Relaxed structures: P63/mmc Co(0001) on P63/m Sr3GaN3(0001)

9 cells of Co(0001) on 1 of Sr3GaN3(0001), with [1-210] along [11-20]; the film is strained by +2.0% and +2.0% in the plane and −2.2% along its normal. The learned potential PET-MAD placed the film on the substrate, for up to three pairs of terminations. DFT then relaxed up to 6 Å on each side of the interface, with the rest of the substrate held and the rest of the film rigid, and the same atoms of each slab alone.

The interface (Co54Ga9N27Sr27), relaxed in r2SCAN+rVV10:
117
Lattice="7.5487 0 0 -3.7743 6.5373 0 0 0 48" pbc="T T F"
Ga 3.77 2.177 7.002
N 2.725 0.563 7.166
N 5.687 2.08 7.169
Sr 0.81 2.263 7.152
N 2.894 3.886 7.169
Sr -2.224 4.703 7.153
Sr 1.408 6.108 7.15
Sr 2.437 0.483 9.801
Sr 5.912 1.869 9.802
N 0.778 2.618 9.777
Sr 2.974 4.186 9.802
Ga -0.002 4.359 9.766
N -1.901 4.553 9.776
N 1.117 5.906 9.777
N 2.675 0.616 12.493
N 5.677 2.008 12.493
Ga 3.774 2.179 12.493
Sr 0.797 2.339 12.493
N 2.971 3.913 12.493
Sr -2.147 4.678 12.493
Sr 1.35 6.058 12.493
Sr 2.424 0.479 15.194
Sr 5.922 1.86 15.194
N 0.804 2.625 15.194
Sr 2.977 4.199 15.194
Ga 0 4.358 15.194
N -1.903 4.529 15.194
N 1.099 5.921 15.194
N 2.675 0.616 17.895
N 5.677 2.008 17.895
Ga 3.774 2.179 17.895
Sr 0.797 2.339 17.895
N 2.971 3.913 17.895
Sr -2.147 4.678 17.895
Sr 1.35 6.058 17.895
Sr 2.424 0.479 20.595
Sr 5.922 1.86 20.595
N 0.804 2.625 20.595
Sr 2.977 4.199 20.595
Ga 0 4.358 20.595
N -1.903 4.529 20.595
N 1.099 5.921 20.595
N 2.675 0.616 23.296
N 5.677 2.008 23.296
Ga 3.774 2.179 23.296
Sr 0.797 2.339 23.296
N 2.971 3.913 23.296
Sr -2.147 4.678 23.296
Sr 1.35 6.058 23.296
Sr 2.509 0.573 25.868
Sr 5.796 1.92 25.865
N 0.707 2.593 26.034
Sr 3.036 4.162 26.041
Ga 0.042 4.369 26.013
N -1.853 4.62 25.97
N 1.135 5.925 26.052
N 3.769 2.249 27.607
Sr 0.861 1.621 28.518
Sr 4.867 0.144 28.611
Sr -1.838 4.325 28.561
Ga 3.375 2.766 29.331
N -1.293 6.5 29.84
N -1.2 2.158 29.888
Co 2.543 1.428 31.158
Co 5.032 1.641 31.217
Co 1.335 3.702 31.214
Co -0.086 5.801 31.199
Co -2.556 5.928 31.175
Co -0.101 1.452 31.277
Co -1.136 3.606 31.259
Co 3.761 3.834 31.307
Co 2.477 5.848 31.366
Co 3.786 0.777 33.148
Co 1.267 0.812 33.159
Co 6.246 0.809 33.214
Co 2.519 2.927 33.169
Co 0.022 2.955 33.199
Co 5.029 2.994 33.192
Co -1.304 5.145 33.16
Co 1.212 5.134 33.197
Co 3.79 5.185 33.251
Co -0.012 1.523 35.221
Co 2.506 1.527 35.219
Co 5.008 1.538 35.229
Co -1.261 3.71 35.219
Co 1.252 3.709 35.227
Co 3.752 3.712 35.222
Co -2.523 5.897 35.23
Co -0.014 5.888 35.219
Co 2.496 5.889 35.234
Co 1.245 0.805 37.171
Co 3.761 0.805 37.171
Co 6.277 0.805 37.171
Co -0.013 2.984 37.171
Co 2.503 2.984 37.171
Co 5.019 2.984 37.171
Co -1.271 5.163 37.171
Co 1.245 5.163 37.171
Co 3.761 5.163 37.171
Co -0.013 1.531 39.127
Co 2.503 1.531 39.127
Co 5.019 1.531 39.127
Co -1.271 3.71 39.127
Co 1.245 3.71 39.127
Co 3.761 3.71 39.127
Co -2.529 5.889 39.127
Co -0.013 5.889 39.127
Co 2.503 5.889 39.127
Co 1.245 0.805 41.084
Co 3.761 0.805 41.084
Co 6.277 0.805 41.084
Co -0.013 2.984 41.084
Co 2.503 2.984 41.084
Co 5.019 2.984 41.084
Co -1.271 5.163 41.084
Co 1.245 5.163 41.084
Co 3.761 5.163 41.084

The strained slab of P63/mmc Co(0001) alone (Co54), relaxed in r2SCAN+rVV10:
54
Lattice="7.5487 0 0 -3.7743 6.5373 0 0 0 23.04" pbc="T T F"
Co -0.014 1.536 6.624
Co 2.503 1.536 6.624
Co 5.019 1.536 6.624
Co -1.272 3.716 6.624
Co 1.244 3.716 6.624
Co 3.761 3.716 6.624
Co -2.53 5.895 6.624
Co -0.014 5.895 6.624
Co 2.503 5.895 6.624
Co 1.244 0.81 8.518
Co 3.76 0.81 8.518
Co 6.277 0.81 8.518
Co -0.014 2.99 8.518
Co 2.502 2.99 8.518
Co 5.019 2.99 8.518
Co -1.272 5.169 8.518
Co 1.244 5.169 8.518
Co 3.76 5.169 8.518
Co -0.012 1.535 10.557
Co 2.505 1.535 10.557
Co 5.021 1.535 10.557
Co -1.27 3.715 10.557
Co 1.246 3.715 10.557
Co 3.763 3.715 10.557
Co -2.528 5.894 10.557
Co -0.012 5.894 10.557
Co 2.505 5.894 10.557
Co 1.245 0.81 12.498
Co 3.761 0.81 12.498
Co 6.277 0.81 12.498
Co -0.013 2.989 12.498
Co 2.503 2.989 12.498
Co 5.019 2.989 12.498
Co -1.271 5.168 12.498
Co 1.245 5.168 12.498
Co 3.761 5.168 12.498
Co -0.013 1.536 14.455
Co 2.503 1.536 14.455
Co 5.019 1.536 14.455
Co -1.271 3.716 14.455
Co 1.245 3.716 14.455
Co 3.761 3.716 14.455
Co -2.529 5.895 14.455
Co -0.013 5.895 14.455
Co 2.503 5.895 14.455
Co 1.245 0.81 16.412
Co 3.761 0.81 16.412
Co 6.277 0.81 16.412
Co -0.013 2.989 16.412
Co 2.503 2.989 16.412
Co 5.019 2.989 16.412
Co -1.271 5.168 16.412
Co 1.245 5.168 16.412
Co 3.761 5.168 16.412
